Relaxed structures from a DFT study of the aqueous cleavage of the Ge-Ge bond of GeH(GeH3)2-GeH3 (a cluster model of germanium) by HF2⁻; 3 further explicit waters

They can include metastable forms and fragments. Learned potentials proposed many of the starting structures.

The reactants' complex (2 F, 4 Ge, 17 H and 3 O atoms, charge -1, singlet), relaxed in B3LYP-D4 in a continuum of water:
26
pbc="F F F"
Ge 2.323 -0.82 1.851
Ge 2.105 1.096 0.357
Ge 0.931 2.915 1.476
Ge 0.999 0.523 -1.739
F -3.355 0.676 -0.235
F -3.505 -0.253 -2.317
O -0.461 -2.532 -0.119
O -1.514 -0.441 1.296
O -1.862 -2.427 -2.549
H 3.504 -0.61 2.826
H 1.046 -1.026 2.689
H 2.588 -2.115 1.052
H 3.536 1.584 0.014
H -0.484 2.458 1.892
H 1.679 3.362 2.751
H 0.783 4.142 0.551
H -0.532 0.522 -1.58
H 1.439 -0.87 -2.236
H 1.367 1.556 -2.828
H -3.432 0.206 -1.301
H -0.793 -1.755 0.399
H 0.473 -2.339 -0.286
H -0.847 0.237 1.482
H -2.188 0.009 0.726
H -2.444 -1.641 -2.465
H -1.358 -2.456 -1.705

The products' complex (2 F, 4 Ge, 17 H and 3 O atoms, charge -1, singlet), relaxed in B3LYP-D4 in a continuum of water:
26
pbc="F F F"
Ge 1.286 -1.229 -0.902
Ge 1.978 0.625 0.523
Ge 0.759 2.722 0.725
Ge -1.134 1.457 -2.775
F 0.527 -0.105 1.977
F 3.319 1.292 -0.691
O -1.902 -2.963 0.862
O -1.968 -0.232 1.176
O 0.305 -2.681 2.67
H 1.971 -1.138 -2.283
H -0.238 -1.239 -1.123
H 1.681 -2.577 -0.26
H 3.014 0.307 1.619
H 1.276 3.778 -0.277
H 0.935 3.291 2.152
H -0.748 2.521 0.482
H -1.191 0.397 -3.889
H 0.301 1.568 -2.241
H -1.581 2.818 -3.34
H -2.083 1.049 -1.636
H -1.493 -3.128 -0.001
H -1.988 -1.978 0.908
H -1.023 -0.124 1.467
H -2.016 0.224 0.322
H -0.441 -2.925 2.083
H 0.455 -1.731 2.45

An intermediate (2 F, 4 Ge, 17 H and 3 O atoms, charge -1, singlet), relaxed in B3LYP-D4 in a continuum of water:
26
pbc="F F F"
Ge -2.165 1.112 -0.172
Ge -0.319 0.992 1.42
Ge 1.812 -0.166 1.128
Ge 1.198 2.882 -1.279
F 0.835 -3.995 1.84
F -1.103 -0.304 2.597
O 0.906 -0.247 -2.667
O -0.85 -1.963 -1.418
O -1.051 -2.61 1.2
H -1.658 1.139 -1.622
H -3.097 -0.099 0.03
H -2.961 2.404 0.102
H -0.277 2.146 2.445
H 2.934 0.838 0.809
H 1.742 -1.222 0.016
H 2.131 -0.872 2.463
H 0.505 2.545 0.161
H 2.325 3.79 -0.593
H 0.195 4.105 -1.542
H -1.102 -1.796 1.753
H 1.792 -0.642 -2.643
H 1.038 0.667 -2.308
H -0.217 -1.308 -1.803
H -1.719 -1.693 -1.749
H -0.954 -2.301 0.261
H 0.06 -3.4 1.572
